Relaxed structures: I-4 Ni3P(100) on Cmcm ZrSi(010)

2 cells of Ni3P(100) on 5 of ZrSi(010), with [001] along [10-2]; the film is strained by −2.8% and −4.9% in the plane and +5.7% along its normal. The learned potential PET-MAD placed the film on the substrate, for up to three pairs of terminations. DFT then relaxed up to 6 Å on each side of the interface, with the rest of the substrate held and the rest of the film rigid, and the same atoms of each slab alone.

The interface (72 Ni, 24 P, 30 Si and 30 Zr atoms), relaxed in r2SCAN+rVV10:
156
Lattice="-7.5011 3.7628 0 -3.7506 -7.5257 0 0 0 40.96" pbc="T T F"
Si -10.316 -3.765 6.519
Si -6.565 -3.765 6.519
Si -2.815 -3.765 6.519
Si -6.565 -0.002 6.519
Si -2.815 -0.002 6.519
Zr -4.69 -5.646 7.031
Zr -8.441 -1.883 7.031
Zr -4.69 -1.883 7.031
Zr -0.939 -1.883 7.031
Zr -4.69 1.879 7.031
Zr -10.314 -3.763 9.217
Zr -6.564 -3.763 9.217
Zr -2.813 -3.763 9.217
Zr -6.564 -0.001 9.217
Zr -2.813 -0.001 9.217
Si -4.689 -5.643 9.818
Si -8.44 -1.88 9.818
Si -4.689 -1.88 9.818
Si -0.938 -1.88 9.818
Si -4.689 1.882 9.818
Si -6.564 -5.644 11.379
Si -2.813 -5.644 11.379
Si -6.564 -1.881 11.379
Si -2.813 -1.881 11.379
Si -6.564 1.881 11.379
Zr -8.439 -3.763 12.051
Zr -4.688 -3.763 12.051
Zr -8.439 0 12.051
Zr -4.688 0 12.051
Zr -0.938 0 12.051
Zr -6.564 -5.644 14.129
Zr -2.813 -5.644 14.129
Zr -6.564 -1.881 14.129
Zr -2.813 -1.881 14.129
Zr -6.564 1.881 14.129
Si -8.439 -3.763 14.801
Si -4.688 -3.763 14.801
Si -8.439 0 14.801
Si -4.688 0 14.801
Si -0.938 0 14.801
Si -6.565 -3.768 16.328
Si -2.813 -3.774 16.319
Si -6.562 -0.003 16.336
Si -10.315 -3.751 16.363
Si -2.817 0.013 16.385
Zr -4.685 -5.637 17.036
Zr -8.434 -1.887 17.029
Zr -4.689 -1.888 17.008
Zr -0.941 -1.883 16.956
Zr -4.697 1.889 17.009
Zr -2.797 -3.769 19.041
Zr -6.57 -3.811 19.056
Zr -10.325 -3.689 19.149
Zr -6.588 0.011 19.061
Zr -2.836 -0.007 19.183
Si -8.362 1.981 19.627
Si -4.784 -1.933 19.789
Si -4.738 1.931 19.796
Si -4.657 -5.657 19.943
Si -8.385 -1.906 19.884
Ni -8.658 0.354 21.053
Ni -6.616 -5.425 21.208
Ni -4.47 -3.793 21.206
Ni -4.77 0.088 21.167
P -2.95 -2.066 21.274
Ni -8.639 -3.853 21.357
Ni -6.659 1.863 21.409
Ni -6.585 -2.543 21.48
Ni -9.96 -1.685 21.471
P -6.767 -0.451 21.73
Ni -2.677 -0.115 22.234
Ni -4.498 -6.166 22.295
P -0.574 -0.796 22.639
P -4.488 1.819 22.647
Ni -4.592 -1.974 22.883
P -8.347 -2.508 23.13
Ni -8.32 -0.397 23.207
P -4.696 -4.221 23.349
Ni -2.139 -2.086 23.405
Ni -5.759 0.194 23.487
Ni -10.025 -3.788 23.574
Ni -6.383 -5.596 23.844
Ni -2.821 -5.12 24.12
Ni -6.45 -3.105 24.165
Ni -7.4 1.648 24.431
Ni -3.545 -0.318 24.547
Ni -1.129 0.143 24.56
Ni -4.941 2.077 24.762
P -5.29 -1.366 25.037
Ni -3.793 -2.993 25.111
P -9.095 0.438 25.123
Ni -7.412 -1.07 25.273
Ni -8.595 -3.122 25.664
P -10.748 -2.893 25.729
Ni -4.833 -5.066 25.77
P -6.983 -4.683 25.8
Ni -1.88 -1.438 26.201
Ni -5.636 0.427 26.249
Ni -3.014 0.817 26.54
Ni -6.774 2.667 26.522
Ni -2.449 -4.735 26.615
Ni -6.173 -2.802 26.641
Ni -4.167 -1.426 27.044
Ni -7.917 0.455 27.044
P -4.189 -3.601 27.429
P -7.939 -1.72 27.429
Ni -4.56 -6.904 27.493
Ni -8.311 -5.022 27.493
Ni -5.873 -4.821 28.068
Ni -9.624 -2.939 28.068
P -0.778 -1.462 28.133
P -4.529 0.42 28.133
Ni -2.497 -2.788 28.52
Ni -6.248 -0.906 28.52
Ni -2.605 -0.352 28.904
Ni -6.355 1.529 28.904
Ni -3.572 -5.029 29.054
Ni -7.322 -3.148 29.054
Ni -4.879 -2.739 29.334
Ni -8.63 -0.858 29.334
P -5.292 -6.057 29.78
P -9.043 -4.175 29.78
Ni -3.751 1.778 29.826
Ni -7.502 3.659 29.826
Ni -4.764 -0.341 30.393
Ni -8.515 1.54 30.393
P -3.202 -1.946 30.463
P -6.953 -0.064 30.463
Ni -5.659 -4.284 30.971
Ni -9.41 -2.403 30.971
Ni -3.086 -3.969 31.166
Ni -6.837 -2.087 31.166
Ni -2.404 -0.011 31.299
Ni -6.154 1.871 31.299
Ni -4.183 -6.129 31.797
Ni -7.934 -4.247 31.797
P -0.424 -0.806 32.046
P -4.175 1.075 32.046
Ni -4.6 -2.227 32.06
Ni -8.35 -0.345 32.06
Ni -2.166 -2.08 32.647
Ni -5.916 -0.199 32.647
P -4.593 -4.323 32.958
P -8.344 -2.442 32.958
Ni -6.29 -5.647 33.187
Ni -10.041 -3.765 33.187
Ni -2.591 -4.954 33.576
Ni -6.342 -3.072 33.576
Ni -3.647 -0.34 33.633
Ni -7.397 1.542 33.633
Ni -1.246 -0.049 33.812
Ni -4.997 1.833 33.812
Ni -3.819 -2.837 34.332
Ni -7.57 -0.956 34.332
P -1.646 -3.174 34.508
P -5.397 -1.293 34.508

The strained slab of I-4 Ni3P(100) alone (72 Ni and 24 P atoms), relaxed in r2SCAN+rVV10:
96
Lattice="-7.5011 3.7628 0 -3.7506 -7.5257 0 0 0 26.88" pbc="T T F"
P -3.389 -1.88 6.668
P -7.139 0.002 6.667
Ni -1.215 -2.225 6.853
Ni -4.966 -0.344 6.854
Ni -5.646 -4.093 7.404
Ni -9.396 -2.211 7.403
Ni -3.091 -3.852 7.553
Ni -6.842 -1.97 7.553
Ni -2.546 -0.076 7.638
Ni -6.297 1.805 7.638
Ni -4.202 -6.064 8.026
Ni -7.952 -4.183 8.026
P -0.494 -0.707 8.22
P -4.244 1.175 8.221
Ni -4.551 -2.112 8.545
Ni -8.301 -0.23 8.544
Ni -2.147 -1.978 9.14
Ni -5.898 -0.097 9.141
P -4.522 -4.25 9.163
P -8.273 -2.368 9.163
Ni -6.3 -5.572 9.39
Ni -10.051 -3.69 9.39
Ni -2.606 -5.033 9.902
Ni -6.357 -3.152 9.902
Ni -3.603 -0.227 10.015
Ni -7.354 1.655 10.014
Ni -1.156 0.143 10.21
Ni -4.907 2.024 10.21
Ni -3.752 -2.95 10.837
P -5.28 -1.356 10.764
Ni -7.503 -1.069 10.837
P -9.03 0.525 10.764
Ni -4.848 -5.047 11.396
P -7.028 -4.752 11.422
Ni -8.598 -3.166 11.396
P -10.779 -2.87 11.422
Ni -1.892 -1.412 11.877
Ni -5.642 0.469 11.877
Ni -3.04 0.786 12.165
Ni -6.79 2.668 12.165
Ni -2.46 -4.701 12.323
Ni -6.21 -2.82 12.323
Ni -4.181 -1.419 12.709
Ni -7.931 0.462 12.709
P -4.203 -3.595 13.095
P -7.954 -1.713 13.095
Ni -4.575 -6.897 13.158
Ni -8.325 -5.015 13.158
Ni -5.888 -4.814 13.734
Ni -9.638 -2.933 13.734
P -0.793 -1.455 13.799
P -4.543 0.426 13.799
Ni -2.512 -2.781 14.185
Ni -6.262 -0.899 14.185
Ni -2.619 -0.345 14.569
Ni -6.37 1.536 14.569
Ni -3.586 -5.022 14.719
Ni -7.336 -3.141 14.719
Ni -4.893 -2.732 15
Ni -8.644 -0.851 15
P -5.307 -6.05 15.445
P -9.057 -4.168 15.445
Ni -3.765 1.785 15.492
Ni -7.516 3.666 15.492
P -3.216 -1.939 16.128
Ni -4.778 -0.334 16.058
P -6.967 -0.057 16.128
Ni -8.529 1.547 16.058
Ni -5.673 -4.277 16.637
Ni -9.424 -2.396 16.637
Ni -3.101 -3.962 16.831
Ni -6.851 -2.08 16.831
Ni -2.418 -0.004 16.964
Ni -6.169 1.877 16.964
Ni -4.197 -6.122 17.463
Ni -7.948 -4.24 17.463
Ni -4.614 -2.22 17.725
P -0.439 -0.8 17.712
Ni -8.365 -0.338 17.725
P -4.189 1.082 17.712
Ni -2.18 -2.074 18.312
Ni -5.931 -0.192 18.312
P -4.607 -4.317 18.623
P -8.358 -2.435 18.623
Ni -6.305 -5.64 18.853
Ni -10.055 -3.759 18.853
Ni -2.606 -4.947 19.242
Ni -6.356 -3.066 19.242
Ni -3.661 -0.333 19.299
Ni -7.411 1.548 19.299
Ni -1.26 -0.042 19.478
Ni -5.011 1.839 19.478
Ni -3.833 -2.83 19.998
Ni -7.584 -0.949 19.998
P -1.66 -3.168 20.174
P -5.411 -1.286 20.174

The interface (72 Ni, 24 P, 30 Si and 30 Zr atoms), relaxed in r2SCAN+rVV10:
156
Lattice="-7.5011 3.7628 0 -3.7506 -7.5257 0 0 0 40.96" pbc="T T F"
Si -10.316 -3.765 6.592
Si -6.565 -3.765 6.592
Si -2.815 -3.765 6.592
Si -6.565 -0.002 6.592
Si -2.815 -0.002 6.592
Zr -4.69 -5.646 7.104
Zr -8.441 -1.883 7.104
Zr -4.69 -1.883 7.104
Zr -0.939 -1.883 7.104
Zr -4.69 1.879 7.104
Zr -10.314 -3.763 9.289
Zr -6.564 -3.763 9.289
Zr -2.813 -3.763 9.289
Zr -6.564 -0.001 9.289
Zr -2.813 -0.001 9.289
Si -4.689 -5.643 9.89
Si -8.44 -1.88 9.89
Si -4.689 -1.88 9.89
Si -0.938 -1.88 9.89
Si -4.689 1.882 9.89
Si -6.564 -5.644 11.451
Si -2.813 -5.644 11.451
Si -6.564 -1.881 11.451
Si -2.813 -1.881 11.451
Si -6.564 1.881 11.451
Zr -8.439 -3.763 12.124
Zr -4.688 -3.763 12.124
Zr -8.439 0 12.124
Zr -4.688 0 12.124
Zr -0.938 0 12.124
Zr -6.564 -5.644 14.201
Zr -2.813 -5.644 14.201
Zr -6.564 -1.881 14.201
Zr -2.813 -1.881 14.201
Zr -6.564 1.881 14.201
Si -8.439 -3.763 14.873
Si -4.688 -3.763 14.873
Si -8.439 0 14.873
Si -4.688 0 14.873
Si -0.938 0 14.873
Si -10.318 -3.762 16.414
Si -6.56 -3.772 16.395
Si -2.813 -3.77 16.419
Si -2.814 0.006 16.425
Si -6.563 0.009 16.454
Zr -8.432 -1.888 17.048
Zr -4.69 -5.649 17.102
Zr -4.688 -1.887 17.054
Zr -0.942 -1.881 17.082
Zr -4.683 1.894 17.096
Zr -6.564 -3.731 19.116
Zr -10.345 -3.829 19.164
Zr -2.872 -3.764 19.157
Zr -6.537 0.026 19.233
Zr -2.829 0.06 19.18
Si -8.499 -1.94 19.739
Si -1.021 -1.906 19.846
Si -4.64 -1.804 19.789
Si -4.672 1.951 19.928
Si -4.699 -5.597 20.013
Ni -8.377 -0.145 21.144
Ni -10.212 -2.156 21.195
Ni -0.969 -0.048 21.212
Ni -6.583 -5.553 21.334
Ni -5.013 -3.413 21.293
P -6.737 -1.949 21.433
Ni -2.891 -1.828 21.381
Ni -8.184 -3.649 21.471
P -2.999 -3.969 22.057
P -7.476 1.753 22.101
Ni -5.201 1.495 22.172
P -3.311 0.115 22.345
Ni -4.626 -5.31 22.654
Ni -5.09 -1.091 22.686
Ni -10.229 -4.037 22.97
Ni -6.348 -3.487 23.348
Ni -8.955 0.62 23.279
Ni -7.438 -1.218 23.401
Ni -1.514 -0.683 23.416
Ni -9.835 -1.708 23.588
P -8.217 -4.41 23.797
Ni -3.86 -2.926 23.781
Ni -6.557 -5.954 23.97
P -4.089 -6.555 24.243
P -5.905 -0.255 24.628
Ni -7.301 1.488 24.697
Ni -3.72 -0.563 24.783
P -2.106 -2.118 25.009
Ni -4.562 -4.63 25.24
Ni -8.231 -2.673 25.162
Ni -5.703 -2.276 25.434
Ni -5.011 1.645 25.448
Ni -9.427 -0.44 25.571
Ni -1.327 -0.209 25.805
Ni -6.822 -4.495 26.014
Ni -10.487 -2.682 26.105
Ni -7.174 -0.558 26.437
P -3.135 0.886 26.397
P -6.774 2.654 26.443
Ni -3.527 -2.463 26.535
P -3.429 -4.551 27.136
P -7.179 -2.67 27.136
Ni -4.773 -0.385 27.071
Ni -8.524 1.497 27.071
Ni -5.148 -5.877 27.522
Ni -8.898 -3.996 27.522
Ni -5.255 -3.442 27.906
Ni -9.006 -1.56 27.906
Ni -2.469 -0.582 28.063
Ni -6.22 1.299 28.063
Ni -3.749 1.734 28.341
Ni -7.5 3.616 28.341
P -4.183 -1.653 28.745
P -7.933 0.229 28.745
Ni -2.639 -3.22 28.803
Ni -6.39 -1.339 28.803
Ni -3.657 -5.325 29.412
Ni -7.407 -3.444 29.412
P -5.834 -5.028 29.491
P -9.584 -3.147 29.491
Ni -4.535 0.149 29.909
Ni -8.286 2.031 29.909
Ni -1.925 0.474 30.184
Ni -5.676 2.356 30.184
Ni -5.053 -3.093 30.317
Ni -8.803 -1.212 30.317
Ni -3.065 -1.674 30.712
Ni -6.816 0.208 30.712
Ni -7.228 -5.324 31.113
P -3.091 -3.894 31.055
Ni -10.979 -3.443 31.113
P -6.842 -2.013 31.055
Ni -4.764 -5.177 31.695
Ni -8.514 -3.296 31.695
P -3.394 0.155 31.855
P -7.144 2.037 31.855
Ni -5.18 -1.136 32.093
Ni -8.931 0.746 32.093
Ni -6.25 -3.5 32.62
Ni -10 -1.618 32.62
Ni -1.455 -0.596 32.761
Ni -5.205 1.286 32.761
Ni -3.749 -2.898 32.901
Ni -7.5 -1.017 32.901
Ni -6.394 -5.973 33.42
Ni -10.144 -4.092 33.42
P -4.182 -6.351 33.611
P -7.932 -4.469 33.611
Ni -3.754 -0.582 33.973
Ni -7.505 1.3 33.973
Ni -4.53 -4.45 34.333
Ni -8.28 -2.568 34.333
P -2.219 -2.074 34.276
P -5.969 -0.192 34.276
Ni -5.687 -2.238 34.436
Ni -9.438 -0.357 34.436

The strained slab of I-4 Ni3P(100) alone (72 Ni and 24 P atoms), relaxed in r2SCAN+rVV10:
96
Lattice="-7.5011 3.7628 0 -3.7506 -7.5257 0 0 0 26.88" pbc="T T F"
Ni -5.232 -3.08 6.822
Ni -8.983 -1.198 6.822
Ni -3.183 -1.644 7.128
Ni -6.933 0.237 7.128
P -3.245 -3.888 7.169
P -6.996 -2.007 7.169
Ni -7.116 -5.067 7.542
Ni -10.867 -3.186 7.542
P -3.516 0.345 7.784
P -7.266 2.226 7.784
Ni -4.818 -5.067 8.077
Ni -8.569 -3.185 8.077
Ni -1.472 -2.936 8.301
Ni -5.223 -1.054 8.301
Ni -1.595 -0.52 8.689
Ni -5.346 1.361 8.689
Ni -6.276 -3.312 9.036
Ni -10.026 -1.431 9.036
Ni -3.838 -2.924 9.162
Ni -7.588 -1.042 9.162
P -4.223 -6.356 9.661
Ni -6.448 -6.07 9.733
P -7.974 -4.475 9.661
Ni -10.198 -4.189 9.733
P -2.177 -2.17 10.281
Ni -3.763 -0.613 10.315
P -5.928 -0.288 10.281
Ni -7.513 1.269 10.315
Ni -4.544 -4.503 10.786
Ni -8.294 -2.621 10.786
Ni -5.684 -2.273 11.103
Ni -9.435 -0.392 11.103
Ni -1.362 -0.275 11.186
Ni -5.112 1.606 11.186
Ni -6.835 -4.51 11.611
Ni -10.585 -2.629 11.611
P -3.11 0.83 11.973
P -6.86 2.711 11.973
Ni -3.454 -2.434 12.063
Ni -7.204 -0.553 12.063
Ni -4.787 -0.372 12.632
Ni -8.538 1.51 12.632
P -3.443 -4.539 12.697
P -7.193 -2.657 12.697
Ni -5.162 -5.864 13.084
Ni -8.912 -3.983 13.084
Ni -5.269 -3.429 13.468
Ni -9.02 -1.547 13.468
Ni -2.483 -0.569 13.624
Ni -6.234 1.312 13.624
Ni -3.763 1.747 13.902
Ni -7.514 3.628 13.902
P -4.197 -1.64 14.306
P -7.947 0.242 14.306
Ni -2.653 -3.208 14.365
Ni -6.404 -1.326 14.365
Ni -3.671 -5.312 14.974
Ni -7.422 -3.431 14.974
P -5.848 -5.016 15.053
P -9.598 -3.134 15.053
Ni -4.55 0.162 15.471
Ni -8.3 2.044 15.471
Ni -1.939 0.487 15.745
Ni -5.69 2.369 15.745
Ni -5.067 -3.08 15.878
Ni -8.818 -1.199 15.878
Ni -3.079 -1.661 16.274
Ni -6.83 0.22 16.274
P -3.106 -3.881 16.617
P -6.856 -2 16.617
Ni -7.242 -5.312 16.675
Ni -10.993 -3.43 16.675
Ni -4.778 -5.164 17.256
Ni -8.529 -3.283 17.256
P -3.408 0.168 17.417
P -7.159 2.05 17.417
Ni -5.194 -1.123 17.655
Ni -8.945 0.758 17.655
Ni -6.264 -3.487 18.182
Ni -10.014 -1.605 18.182
Ni -1.469 -0.583 18.322
Ni -5.219 1.298 18.322
Ni -3.763 -2.886 18.463
Ni -7.514 -1.004 18.463
Ni -6.408 -5.961 18.982
Ni -10.159 -4.079 18.982
P -4.196 -6.338 19.172
P -7.946 -4.457 19.172
Ni -3.768 -0.569 19.534
Ni -7.519 1.312 19.534
P -2.233 -2.061 19.838
P -5.983 -0.179 19.838
Ni -4.544 -4.437 19.895
Ni -8.294 -2.556 19.895
Ni -5.701 -2.225 19.998
Ni -9.452 -0.344 19.998

The interface (72 Ni, 24 P, 30 Si and 30 Zr atoms), relaxed in r2SCAN+rVV10:
156
Lattice="-7.5011 3.7628 0 -3.7506 -7.5257 0 0 0 40.96" pbc="T T F"
Si -10.316 -3.765 6.551
Si -6.565 -3.765 6.551
Si -2.815 -3.765 6.551
Si -6.565 -0.002 6.551
Si -2.815 -0.002 6.551
Zr -4.69 -5.646 7.064
Zr -8.441 -1.883 7.064
Zr -4.69 -1.883 7.064
Zr -0.939 -1.883 7.064
Zr -4.69 1.879 7.064
Zr -10.314 -3.763 9.249
Zr -6.564 -3.763 9.249
Zr -2.813 -3.763 9.249
Zr -6.564 -0.001 9.249
Zr -2.813 -0.001 9.249
Si -4.689 -5.643 9.85
Si -8.44 -1.88 9.85
Si -4.689 -1.88 9.85
Si -0.938 -1.88 9.85
Si -4.689 1.882 9.85
Si -6.564 -5.644 11.411
Si -2.813 -5.644 11.411
Si -6.564 -1.881 11.411
Si -2.813 -1.881 11.411
Si -6.564 1.881 11.411
Zr -8.439 -3.763 12.083
Zr -4.688 -3.763 12.083
Zr -8.439 0 12.083
Zr -4.688 0 12.083
Zr -0.938 0 12.083
Zr -6.564 -5.644 14.161
Zr -2.813 -5.644 14.161
Zr -6.564 -1.881 14.161
Zr -2.813 -1.881 14.161
Zr -6.564 1.881 14.161
Si -8.439 -3.763 14.833
Si -4.688 -3.763 14.833
Si -8.439 0 14.833
Si -4.688 0 14.833
Si -0.938 0 14.833
Si -10.302 -3.771 16.45
Si -6.555 -3.772 16.383
Si -2.805 -3.765 16.405
Si -6.553 0.012 16.358
Si -2.809 0.004 16.373
Zr -4.677 -5.658 17.029
Zr -8.421 -1.887 16.988
Zr -4.678 -1.886 16.991
Zr -8.432 1.889 17.038
Zr -4.667 1.893 17.068
Zr -6.486 -3.82 19.121
Zr -2.85 0.003 19.106
Zr -6.478 0.164 19.075
Zr -2.846 -3.881 19.209
Zr -10.264 -3.757 19.362
Si -8.263 -1.844 19.615
Si -4.764 -5.799 19.741
Si -4.691 -1.832 19.667
Si -1.029 -1.858 19.788
Si -4.573 1.923 20.016
Ni -6.516 -1.783 21.032
Ni -2.938 -2.043 21.123
Ni -8.147 0.102 21.064
Ni -8.212 -3.508 21.271
Ni -4.717 -0.14 21.277
Ni -1.166 -0.108 21.41
P -4.872 -3.191 21.66
P -9.372 -1.663 21.669
Ni -4.016 -5.207 21.755
P -7.124 2.11 21.882
P -3.036 0.564 22.427
Ni -4.925 2.002 22.355
Ni -10.173 -3.42 22.92
Ni -1.972 -3.6 22.967
Ni -6.738 0.337 23.034
Ni -6.182 -4.979 23.075
Ni -5.511 -1.695 23.109
Ni -2.977 -1.391 23.337
Ni -7.987 -1.864 23.401
Ni -4.191 -3.672 23.736
P -4.15 -5.861 23.93
P -7.986 -3.982 23.854
Ni -8.145 2.241 23.868
Ni -4.497 0.329 24.166
Ni -2.065 0.536 24.636
P -8.193 0.041 24.669
Ni -5.839 2.346 24.651
P -4.445 -1.848 24.905
Ni -6.274 -3.151 25.063
Ni -9.963 -1.271 25.086
Ni -2.426 -2.581 25.48
Ni -6.33 -0.707 25.481
Ni -7.284 -5.329 25.592
Ni -11.009 -3.478 25.556
Ni -4.826 -4.95 25.893
Ni -8.582 -3.086 25.853
P -1.45 -0.767 26.303
P -5.231 1.091 26.31
Ni -7.456 1.406 26.327
Ni -3.655 -0.476 26.412
Ni -4.751 -2.587 27.011
Ni -8.502 -0.705 27.011
P -3.174 -4.164 27.07
P -6.925 -2.282 27.07
Ni -5.624 -6.536 27.472
Ni -9.375 -4.655 27.472
Ni -6.759 -4.303 27.748
Ni -10.51 -2.421 27.748
Ni -2.4 -2.223 27.908
Ni -6.15 -0.342 27.908
Ni -4.149 1.028 28.292
Ni -7.9 2.91 28.292
Ni -4.543 -4.449 28.741
Ni -8.294 -2.568 28.741
P -4.171 -1.147 28.677
P -7.922 0.734 28.677
Ni -5.86 -2.406 29.312
Ni -9.611 -0.525 29.312
P -4.496 -6.513 29.389
P -8.246 -4.632 29.389
Ni -2.485 -0.311 29.738
Ni -6.235 1.57 29.738
Ni -6.313 -5.366 30.17
Ni -10.064 -3.485 30.17
Ni -3.571 -2.601 30.26
Ni -7.322 -0.719 30.26
Ni -1.113 -2.143 30.549
Ni -4.863 -0.261 30.549
Ni -3.746 -5.142 31.078
P -5.298 -3.586 31.096
Ni -7.496 -3.26 31.078
P -9.049 -1.705 31.096
Ni -1.015 0.293 31.62
Ni -4.766 2.175 31.62
P -3.188 0.581 31.668
P -6.939 2.462 31.668
Ni -1.913 -3.651 32.179
Ni -5.663 -1.77 32.179
Ni -3.073 -1.463 32.295
Ni -6.824 0.418 32.295
Ni -6.247 -5.066 32.665
Ni -9.998 -3.185 32.665
Ni -4.244 -3.653 33.045
Ni -7.994 -1.772 33.045
Ni -4.536 0.298 33.275
Ni -8.286 2.18 33.275
P -4.339 -5.899 33.543
P -8.089 -4.017 33.543
Ni -2.181 0.227 33.842
Ni -5.931 2.109 33.842
Ni -2.552 -4.934 34.178
Ni -6.302 -3.053 34.178
P -4.505 -1.681 34.179
P -8.256 0.2 34.179
Ni -2.593 -2.462 34.495
Ni -6.343 -0.58 34.495

The strained slab of I-4 Ni3P(100) alone (72 Ni and 24 P atoms), relaxed in r2SCAN+rVV10:
96
Lattice="-7.5011 3.7628 0 -3.7506 -7.5257 0 0 0 26.88" pbc="T T F"
Ni -3.565 -2.576 6.843
Ni -7.315 -0.694 6.843
P -5.34 -3.622 7.025
P -9.09 -1.741 7.025
Ni -4.858 -0.351 6.982
Ni -8.609 1.531 6.982
Ni -3.703 -5.151 7.323
Ni -7.454 -3.27 7.323
P -3.118 0.535 7.634
P -6.869 2.416 7.634
Ni -1.005 0.196 7.861
Ni -4.755 2.077 7.861
Ni -1.883 -3.778 8.4
Ni -5.634 -1.898 8.401
Ni -6.082 -5.124 8.531
Ni -9.833 -3.243 8.531
Ni -2.905 -1.399 8.657
Ni -6.655 0.482 8.657
Ni -4.147 -3.674 9.188
Ni -7.898 -1.792 9.188
P -4.09 -5.888 9.43
P -7.84 -4.006 9.43
Ni -4.404 0.297 9.571
Ni -8.154 2.179 9.571
P -4.43 -1.804 10.242
P -8.18 0.078 10.242
Ni -2.017 0.458 10.161
Ni -5.768 2.339 10.161
Ni -6.18 -3.157 10.588
Ni -9.931 -1.276 10.588
Ni -2.496 -2.587 10.989
Ni -6.246 -0.706 10.989
Ni -7.212 -5.368 11.107
Ni -10.963 -3.487 11.107
Ni -4.766 -4.971 11.382
Ni -8.517 -3.089 11.382
P -1.429 -0.792 11.824
P -5.18 1.09 11.824
Ni -3.645 -0.485 11.886
Ni -7.395 1.397 11.886
Ni -4.7 -2.586 12.517
Ni -8.45 -0.704 12.517
P -3.122 -4.162 12.576
P -6.873 -2.281 12.576
Ni -5.572 -6.535 12.978
Ni -9.323 -4.654 12.978
Ni -6.708 -4.301 13.254
Ni -10.458 -2.42 13.254
Ni -2.348 -2.222 13.414
Ni -6.099 -0.341 13.414
Ni -4.098 1.029 13.798
Ni -7.848 2.911 13.798
Ni -4.491 -4.448 14.247
Ni -8.242 -2.567 14.247
P -4.12 -1.146 14.183
P -7.87 0.736 14.183
Ni -5.808 -2.405 14.818
Ni -9.559 -0.523 14.818
P -4.444 -6.512 14.895
P -8.195 -4.631 14.895
Ni -2.433 -0.31 15.244
Ni -6.183 1.572 15.244
Ni -6.262 -5.365 15.676
Ni -10.012 -3.483 15.676
Ni -3.519 -2.599 15.766
Ni -7.27 -0.718 15.766
Ni -4.812 -0.26 16.055
Ni -8.563 1.621 16.055
Ni -3.694 -5.141 16.584
P -5.247 -3.585 16.602
Ni -7.445 -3.259 16.584
P -8.997 -1.703 16.602
Ni -0.963 0.294 17.126
Ni -4.714 2.176 17.126
P -3.137 0.582 17.174
P -6.887 2.464 17.174
Ni -1.861 -3.65 17.685
Ni -5.612 -1.768 17.685
Ni -3.022 -1.462 17.801
Ni -6.772 0.419 17.801
Ni -6.195 -5.065 18.171
Ni -9.946 -3.184 18.171
Ni -4.192 -3.652 18.551
Ni -7.943 -1.771 18.551
Ni -4.484 0.299 18.781
Ni -8.235 2.181 18.781
P -4.287 -5.898 19.049
P -8.038 -4.016 19.049
Ni -2.129 0.229 19.348
Ni -5.88 2.11 19.348
Ni -2.5 -4.933 19.684
Ni -6.251 -3.052 19.684
P -4.454 -1.68 19.685
P -8.204 0.201 19.685
Ni -2.541 -2.461 20.001
Ni -6.292 -0.579 20.001
